Relaxed structures from a DFT study of Al(Me-amd)(CH3) adsorbed on Al-terminated θ-CuAl2(001) precovered with 8.2 N per nm²

They can include metastable forms and reference structures, such as a clean host or a free molecule. Learned potentials proposed many of the starting structures, and made any amorphous part.

A slab (Al65C5Cu24H12N14), relaxed in rev-vdW-DF2 with the first 48 atoms held:
120
Lattice="12.0884 0 0 0 12.0884 0 0 0 25" pbc="T T F"
Al 3.979 0.957 6
Al 10.023 0.957 6
Al 0.957 2.065 6
Al 7.001 2.065 6
Al 5.088 3.979 6
Al 11.132 3.979 6
Al 2.065 5.088 6
Al 8.11 5.088 6
Al 3.979 7.001 6
Al 10.023 7.001 6
Al 0.957 8.11 6
Al 7.001 8.11 6
Al 5.088 10.023 6
Al 11.132 10.023 6
Al 2.065 11.132 6
Al 8.11 11.132 6
Cu 0 0 7.218
Cu 6.044 0 7.218
Cu 3.022 3.022 7.218
Cu 9.066 3.022 7.218
Cu 0 6.044 7.218
Cu 6.044 6.044 7.218
Cu 3.022 9.066 7.218
Cu 9.066 9.066 7.218
Al 2.065 0.957 8.435
Al 8.11 0.957 8.435
Al 5.088 2.065 8.435
Al 11.132 2.065 8.435
Al 0.957 3.979 8.435
Al 7.001 3.979 8.435
Al 3.979 5.088 8.435
Al 10.023 5.088 8.435
Al 2.065 7.001 8.435
Al 8.11 7.001 8.435
Al 5.088 8.11 8.435
Al 11.132 8.11 8.435
Al 0.957 10.023 8.435
Al 7.001 10.023 8.435
Al 3.979 11.132 8.435
Al 10.023 11.132 8.435
Cu 0 0 9.653
Cu 6.044 0 9.653
Cu 3.022 3.022 9.653
Cu 9.066 3.022 9.653
Cu 0 6.044 9.653
Cu 6.044 6.044 9.653
Cu 3.022 9.066 9.653
Cu 9.066 9.066 9.653
Al 3.924 0.944 10.685
Al 11.217 3.809 10.665
Al 5.168 3.928 10.734
Al 8.151 5.199 10.741
Al 11.338 9.847 10.66
Al 5.13 9.988 10.711
Al 2.056 11.124 10.785
Al 8.145 11.181 10.77
Al 10.078 1.036 10.941
Al 7.217 1.898 10.874
Al 2.106 5.044 10.876
Al 3.95 7.026 10.944
Al 10.103 7.086 10.916
Al 7.113 8.062 10.867
Al 1.105 1.994 11.041
Al 1.17 7.862 11.084
Cu 9.09 3.257 12.04
Cu 12.007 5.74 11.976
Cu 9.295 9.292 11.995
Cu 12.024 11.936 11.998
Cu 5.999 6.011 12.06
Cu 3.171 3.195 12.174
Cu 2.984 9.303 12.245
Cu 6.122 11.763 12.238
Al 5.351 2.042 12.685
Al 5.211 8.482 12.943
Al 3.627 11.678 13.077
Al 0.815 9.694 13.478
Al 4.305 4.899 13.794
Al 7.496 10.021 13.85
Al 10.083 5.274 13.94
N 11.935 5.253 13.915
N 0.068 11.363 13.944
N 9.121 3.69 14.041
Al 1.001 3.763 14.018
N 6.241 5.348 14.032
Al 0.977 6.731 14.004
N 9.364 9.785 13.955
Al 10.282 11.381 13.98
Al 7.451 0.733 14.058
Al 7.234 3.761 14.063
Al 1.094 0.814 14.244
Al 7.349 6.894 14.199
Al 10.283 8.202 14.243
N 6.511 8.526 14.232
N 2.947 0.79 14.337
Al 10.281 2.223 14.259
N 9.258 0.727 14.421
N 6.209 2.199 14.382
N 9.169 6.758 14.416
N 0.036 8.27 14.351
N 0.017 2.276 14.467
N 2.701 5.955 14.689
H 3.118 8.007 15.091
Al 4.176 1.909 15.272
C 2.427 4.561 15.333
N 3.785 3.884 15.428
C 3.261 7.03 15.585
H 4.344 6.935 15.757
H 5.58 3.853 16.564
H 0.728 5.129 16.563
H 2.748 7.071 16.559
C 4.559 4.25 16.659
C 1.71 4.641 16.676
H 4.833 0.029 16.846
H 4.639 5.331 16.814
C 4.622 1.1 17.012
H 1.524 3.623 17.055
H 5.499 1.534 17.517
H 2.264 5.189 17.457
H 4.115 3.8 17.559
H 3.775 1.139 17.719

A slab (Al65C5Cu24H12N14), relaxed in rev-vdW-DF2 with the first 48 atoms held:
120
Lattice="12.0884 0 0 0 12.0884 0 0 0 25" pbc="T T F"
Al 3.979 0.957 6
Al 10.023 0.957 6
Al 0.957 2.065 6
Al 7.001 2.065 6
Al 5.088 3.979 6
Al 11.132 3.979 6
Al 2.065 5.088 6
Al 8.11 5.088 6
Al 3.979 7.001 6
Al 10.023 7.001 6
Al 0.957 8.11 6
Al 7.001 8.11 6
Al 5.088 10.023 6
Al 11.132 10.023 6
Al 2.065 11.132 6
Al 8.11 11.132 6
Cu 0 0 7.218
Cu 6.044 0 7.218
Cu 3.022 3.022 7.218
Cu 9.066 3.022 7.218
Cu 0 6.044 7.218
Cu 6.044 6.044 7.218
Cu 3.022 9.066 7.218
Cu 9.066 9.066 7.218
Al 2.065 0.957 8.435
Al 8.11 0.957 8.435
Al 5.088 2.065 8.435
Al 11.132 2.065 8.435
Al 0.957 3.979 8.435
Al 7.001 3.979 8.435
Al 3.979 5.088 8.435
Al 10.023 5.088 8.435
Al 2.065 7.001 8.435
Al 8.11 7.001 8.435
Al 5.088 8.11 8.435
Al 11.132 8.11 8.435
Al 0.957 10.023 8.435
Al 7.001 10.023 8.435
Al 3.979 11.132 8.435
Al 10.023 11.132 8.435
Cu 0 0 9.653
Cu 6.044 0 9.653
Cu 3.022 3.022 9.653
Cu 9.066 3.022 9.653
Cu 0 6.044 9.653
Cu 6.044 6.044 9.653
Cu 3.022 9.066 9.653
Cu 9.066 9.066 9.653
Al 2.246 11.262 10.643
Al 5.124 3.944 10.747
Al 2.118 5.18 10.696
Al 5.159 9.945 10.715
Al 11.095 3.906 10.768
Al 8.174 5.189 10.825
Al 11.117 9.982 10.767
Al 8.162 11.189 10.816
Al 10.097 1.021 10.915
Al 0.962 2.016 10.881
Al 4.026 7.089 10.861
Al 7.14 8.02 10.877
Al 0.952 8.059 10.896
Al 4.14 1.093 10.999
Al 7.046 1.954 11.03
Al 10.107 7.098 10.95
Cu 2.945 3.141 11.961
Cu 0.005 5.805 12.041
Cu 2.97 9.178 11.957
Cu 0.237 11.871 11.958
Cu 5.94 6.05 12.098
Cu 8.947 3.149 12.205
Cu 9.104 9.271 12.225
Cu 5.995 11.885 12.177
Al 6.725 4.05 13.002
Al 6.675 9.734 13.065
Al 3.755 5.307 13.269
Al 7.871 0.821 13.44
Al 3.884 11.3 13.421
Al 10.492 11.043 13.522
Al 7.634 7.233 13.618
Al 10.556 8.058 13.81
N 3.036 3.666 13.9
Al 1.246 9.641 13.904
N 3.139 9.642 13.898
N 0.282 11.218 13.873
N 9.594 0.458 14.044
Al 4.076 2.095 14.05
Al 1.162 3.653 13.979
N 0.167 5.23 14.016
Al 10.339 5.165 14.045
Al 10.639 1.96 14.075
Al 4.241 8.114 14.075
N 6.11 8.313 14.134
Al 1.296 0.639 14.237
N 9.578 3.48 14.213
N 3.102 0.578 14.344
Al 1.258 6.733 14.262
N 3.089 6.679 14.289
N 9.35 6.708 14.264
N 0.309 2.136 14.438
N 0.223 8.218 14.363
N 6.525 3.768 14.925
N 7.073 1.522 15.113
C 5.833 2.412 15.162
Al 8.259 3.071 15.487
H 4.96 5.137 15.536
H 6.598 5.811 15.47
C 6.023 4.908 15.721
H 6.183 11.773 15.782
H 7.966 11.856 15.867
C 7.039 0.342 16.013
C 5.181 2.365 16.555
H 4.366 3.103 16.619
H 4.727 1.378 16.722
H 6.155 4.736 16.8
H 6.989 0.626 17.075
C 8.83 3.326 17.347
H 5.884 2.567 17.381
H 9.086 4.383 17.532
H 9.74 2.742 17.561
H 8.078 3.037 18.098

A slab (Al65C5Cu24H12N14), relaxed in rev-vdW-DF2 with the first 48 atoms held:
120
Lattice="12.0884 0 0 0 12.0884 0 0 0 25" pbc="T T F"
Al 3.979 0.957 6
Al 10.023 0.957 6
Al 0.957 2.065 6
Al 7.001 2.065 6
Al 5.088 3.979 6
Al 11.132 3.979 6
Al 2.065 5.088 6
Al 8.11 5.088 6
Al 3.979 7.001 6
Al 10.023 7.001 6
Al 0.957 8.11 6
Al 7.001 8.11 6
Al 5.088 10.023 6
Al 11.132 10.023 6
Al 2.065 11.132 6
Al 8.11 11.132 6
Cu 0 0 7.218
Cu 6.044 0 7.218
Cu 3.022 3.022 7.218
Cu 9.066 3.022 7.218
Cu 0 6.044 7.218
Cu 6.044 6.044 7.218
Cu 3.022 9.066 7.218
Cu 9.066 9.066 7.218
Al 2.065 0.957 8.435
Al 8.11 0.957 8.435
Al 5.088 2.065 8.435
Al 11.132 2.065 8.435
Al 0.957 3.979 8.435
Al 7.001 3.979 8.435
Al 3.979 5.088 8.435
Al 10.023 5.088 8.435
Al 2.065 7.001 8.435
Al 8.11 7.001 8.435
Al 5.088 8.11 8.435
Al 11.132 8.11 8.435
Al 0.957 10.023 8.435
Al 7.001 10.023 8.435
Al 3.979 11.132 8.435
Al 10.023 11.132 8.435
Cu 0 0 9.653
Cu 6.044 0 9.653
Cu 3.022 3.022 9.653
Cu 9.066 3.022 9.653
Cu 0 6.044 9.653
Cu 6.044 6.044 9.653
Cu 3.022 9.066 9.653
Cu 9.066 9.066 9.653
Al 3.961 0.895 10.697
Al 11.232 3.819 10.662
Al 8.13 5.181 10.742
Al 11.278 9.888 10.708
Al 8.229 11.281 10.688
Al 5.018 3.988 10.849
Al 2.074 5.128 10.774
Al 7.055 8.095 10.824
Al 5.11 10.037 10.755
Al 2.041 11.141 10.844
Al 7.052 2.112 10.89
Al 3.96 7.04 10.919
Al 10.071 7.072 10.901
Al 10.204 1.095 10.981
Al 1.087 1.931 10.973
Al 1.185 7.894 11.048
Cu 9.1 3.261 12.036
Cu 12.01 5.759 11.988
Cu 5.993 6.031 12.045
Cu 9.08 9.25 11.979
Cu 6.179 12.069 11.991
Cu 2.902 3.326 12.189
Cu 0.006 11.88 12.192
Cu 3.123 9.444 12.312
Al 4.864 2.009 12.909
Al 5.189 8.339 12.969
Al 0.679 9.694 13.132
Al 9.951 11.464 13.415
Al 1.618 1.295 13.596
Al 4.331 11.402 13.628
Al 4.313 4.998 13.782
Al 7.269 3.775 13.891
N 11.938 5.365 13.949
N 9.176 9.833 13.922
N 9.187 3.697 14.032
N 6.271 5.347 13.985
Al 10.093 5.313 13.998
Al 0.942 6.875 13.99
Al 7.319 9.906 14.046
N 6.268 11.437 13.973
Al 1.006 3.896 14.092
Al 7.324 0.871 14.187
N 3.527 1.013 14.153
Al 10.368 2.178 14.175
Al 7.355 6.849 14.249
Al 10.202 8.305 14.228
N 9.156 0.776 14.305
N 6.401 8.391 14.34
N 12.046 8.423 14.282
N 0.15 2.276 14.358
N 6.135 2.336 14.378
N 9.172 6.801 14.458
N 2.683 6.097 14.694
H 3.005 8.176 15.071
C 2.448 4.718 15.379
Al 4.423 2.131 15.457
N 3.827 4.068 15.468
C 3.209 7.21 15.566
H 4.299 7.181 15.714
H 5.657 4.144 16.557
H 0.766 5.286 16.631
H 2.715 7.234 16.551
C 4.628 4.526 16.654
C 1.756 4.811 16.734
H 4.701 5.615 16.737
H 1.591 3.796 17.13
H 4.831 0.289 17.171
C 4.623 1.369 17.255
H 2.313 5.378 17.498
H 4.211 4.131 17.592
H 3.696 1.465 17.846
H 5.437 1.814 17.848

A slab (Al64Cu24N12), relaxed in rev-vdW-DF2 with the first 48 atoms held:
100
Lattice="12.0884 0 0 0 12.0884 0 0 0 25" pbc="T T F"
Al 3.979 0.957 6
Al 10.023 0.957 6
Al 0.957 2.065 6
Al 7.001 2.065 6
Al 5.088 3.979 6
Al 11.132 3.979 6
Al 2.065 5.088 6
Al 8.11 5.088 6
Al 3.979 7.001 6
Al 10.023 7.001 6
Al 0.957 8.11 6
Al 7.001 8.11 6
Al 5.088 10.023 6
Al 11.132 10.023 6
Al 2.065 11.132 6
Al 8.11 11.132 6
Cu 0 0 7.218
Cu 6.044 0 7.218
Cu 3.022 3.022 7.218
Cu 9.066 3.022 7.218
Cu 0 6.044 7.218
Cu 6.044 6.044 7.218
Cu 3.022 9.066 7.218
Cu 9.066 9.066 7.218
Al 2.065 0.957 8.435
Al 8.11 0.957 8.435
Al 5.088 2.065 8.435
Al 11.132 2.065 8.435
Al 0.957 3.979 8.435
Al 7.001 3.979 8.435
Al 3.979 5.088 8.435
Al 10.023 5.088 8.435
Al 2.065 7.001 8.435
Al 8.11 7.001 8.435
Al 5.088 8.11 8.435
Al 11.132 8.11 8.435
Al 0.957 10.023 8.435
Al 7.001 10.023 8.435
Al 3.979 11.132 8.435
Al 10.023 11.132 8.435
Cu 0 0 9.653
Cu 6.044 0 9.653
Cu 3.022 3.022 9.653
Cu 9.066 3.022 9.653
Cu 0 6.044 9.653
Cu 6.044 6.044 9.653
Cu 3.022 9.066 9.653
Cu 9.066 9.066 9.653
Al 2.177 5.279 10.65
Al 6.921 2.037 10.72
Al 5.035 4.007 10.731
Al 8.173 5.227 10.717
Al 5.203 9.918 10.713
Al 2.22 11.265 10.655
Al 10.069 0.976 10.791
Al 0.781 2.201 10.782
Al 11.14 10.031 10.794
Al 8.136 11.181 10.775
Al 0.983 8.123 10.874
Al 4.095 1.12 10.985
Al 4.167 7.109 10.966
Al 10.156 7.12 10.986
Al 7.172 7.95 10.973
Al 10.799 3.938 11.329
Cu 2.785 3.24 11.951
Cu 0.161 5.951 12.018
Cu 3.026 9.223 11.977
Cu 0.244 12.023 11.97
Cu 8.458 3.186 12.197
Cu 6.114 5.766 12.214
Cu 9.152 9.382 12.239
Cu 5.989 11.926 12.167
Al 8.111 0.812 13.024
Al 6.226 3.345 13.123
Al 6.731 9.812 13.092
N 10.107 3.725 13.174
Al 3.872 5.398 13.434
Al 3.916 11.46 13.463
Al 10.545 11.19 13.59
Al 7.591 7.251 13.712
N 2.937 3.826 13.873
Al 10.433 5.406 13.853
Al 10.584 8.255 13.913
Al 1.292 9.816 13.924
N 3.179 9.792 13.91
N 0.33 11.391 13.896
N 9.646 0.651 14.015
Al 10.686 2.156 13.958
Al 4.009 2.308 14.018
N 0.233 5.454 14.033
Al 1.105 3.83 14.073
Al 4.294 8.282 14.162
N 6.153 8.435 14.193
Al 1.297 0.82 14.332
N 3.171 6.832 14.336
Al 1.337 6.921 14.284
N 9.382 6.863 14.252
N 3.113 0.755 14.355
N 0.276 8.393 14.391
N 0.295 2.3 14.577
